Relaxed structures: BaHfAs2

One point defect at a time was put into BaHfAs2: Ba vacancy; Hf vacancy; Hf interstitial. The perfect cell has 32 atoms. Its lattice was held, and the atoms relaxed.

BaHfAs2 (P63/mmc), relaxed in PBEsol:
{"group": "P6_3/mmc", "cell": {"a": 4.003, "c": 14.607}, "sites": [["As", "4f", "1/3", "2/3", 0.0998], ["Ba", "2d", "1/3", "2/3", 0.75], ["Hf", "2a", 0, 0, 0]]}

A neutral Ba vacancy in BaHfAs2 (P63/mmc), 32-atom cell, relaxed in r2SCAN:
{"group": "P-6m2", "cell": {"a": 8.129, "c": 14.763}, "sites": [["As", "2h", "1/3", "2/3", 0.1526], ["As", "2i", "2/3", "1/3", 0.3493], ["As", "6n", 0.1668, 0.3336, 0.3487], ["As", "6n", 0.3357, 0.1678, 0.1525], ["Ba", "1d", "1/3", "2/3", 0.5], ["Ba", "3j", 0.1669, 0.3338, 0], ["Ba", "3k", 0.3326, 0.1663, 0.5], ["Hf", "2g", 0, 0, 0.2487], ["Hf", "6n", 0.5015, 0.0031, 0.2487]]}

A neutral Ba vacancy in BaHfAs2 (P63/mmc), 32-atom cell, relaxed in PBEsol:
{"group": "P-6m2", "cell": {"a": 8.006, "c": 14.607}, "sites": [["As", "2h", "1/3", "2/3", 0.1515], ["As", "2i", "2/3", "1/3", 0.3504], ["As", "6n", 0.1664, 0.3328, 0.3493], ["As", "6n", 0.3377, 0.1688, 0.1504], ["Ba", "1d", "1/3", "2/3", 0.5], ["Ba", "3j", 0.1672, 0.3343, 0], ["Ba", "3k", 0.3325, 0.1663, 0.5], ["Hf", "2g", 0, 0, 0.2478], ["Hf", "6n", 0.5013, 0.0027, 0.2489]]}

A neutral Hf vacancy in BaHfAs2 (P63/mmc), 32-atom cell, relaxed in r2SCAN:
{"group": "P-3m1", "cell": {"a": 8.129, "c": 14.763}, "sites": [["As", "2d", "1/3", "2/3", 0.1001], ["As", "2d", "1/3", "2/3", 0.4], ["As", "6i", 0.166, 0.3319, 0.5984], ["As", "6i", 0.1732, 0.3463, 0.9048], ["Ba", "2d", "1/3", "2/3", 0.7451], ["Ba", "6i", 0.1652, 0.3304, 0.2456], ["Hf", "1b", 0, 0, 0.5], ["Hf", "3e", 0, 0.5, 0], ["Hf", "3f", 0, 0.5, 0.5]]}

A neutral Hf vacancy in BaHfAs2 (P63/mmc), 32-atom cell, relaxed in PBEsol:
{"group": "P-3m1", "cell": {"a": 8.006, "c": 14.607}, "sites": [["As", "2d", "1/3", "2/3", 0.1007], ["As", "2d", "1/3", "2/3", 0.399], ["As", "6i", 0.1662, 0.3325, 0.5998], ["As", "6i", 0.1694, 0.3389, 0.906], ["Ba", "2d", "1/3", "2/3", 0.7478], ["Ba", "6i", 0.1654, 0.3308, 0.2464], ["Hf", "1b", 0, 0, 0.5], ["Hf", "3e", 0, 0.5, 0], ["Hf", "3f", 0, 0.5, 0.5]]}

A neutral Hf interstitial in BaHfAs2 (P63/mmc), 32-atom cell, relaxed in r2SCAN:
{"group": "P3m1", "cell": {"a": 8.129, "c": 14.763}, "sites": [["As", "1a", 0, 0, 0.6094], ["As", "1a", 0, 0, 0.904], ["As", "1c", "2/3", "1/3", 0.099], ["As", "1c", "2/3", "1/3", 0.4022], ["As", "3d", 0.0062, 0.5031, 0.9067], ["As", "3d", 0.0165, 0.5083, 0.5991], ["As", "3d", 0.1664, 0.3327, 0.1009], ["As", "3d", 0.1718, 0.3437, 0.3933], ["Ba", "1a", 0, 0, 0.2465], ["Ba", "1c", "2/3", "1/3", 0.7836], ["Ba", "3d", 0.1669, 0.3339, 0.7568], ["Ba", "3d", 0.5017, 0.0035, 0.2451], ["Hf", "1b", "1/3", "2/3", 0.0055], ["Hf", "1b", "1/3", "2/3", 0.4947], ["Hf", "1c", "2/3", "1/3", 0.5696], ["Hf", "3d", 0.281, 0.1405, 0.4893], ["Hf", "3d", 0.3292, 0.1646, 0.0039]]}

A neutral Hf interstitial in BaHfAs2 (P63/mmc), 32-atom cell, relaxed in PBEsol:
{"group": "P3m1", "cell": {"a": 8.006, "c": 14.607}, "sites": [["As", "1a", 0, 0, 0.6105], ["As", "1a", 0, 0, 0.9028], ["As", "1c", "2/3", "1/3", 0.0996], ["As", "1c", "2/3", "1/3", 0.4028], ["As", "3d", 0.007, 0.5035, 0.9059], ["As", "3d", 0.0204, 0.5102, 0.5998], ["As", "3d", 0.1663, 0.3326, 0.1021], ["As", "3d", 0.1719, 0.3437, 0.3912], ["Ba", "1a", 0, 0, 0.2467], ["Ba", "1c", "2/3", "1/3", 0.7833], ["Ba", "3d", 0.167, 0.3341, 0.7568], ["Ba", "3d", 0.5024, 0.0048, 0.245], ["Hf", "1b", "1/3", "2/3", 0.0063], ["Hf", "1b", "1/3", "2/3", 0.4928], ["Hf", "1c", "2/3", "1/3", 0.5726], ["Hf", "3d", 0.283, 0.1415, 0.4896], ["Hf", "3d", 0.3293, 0.1646, 0.0037]]}
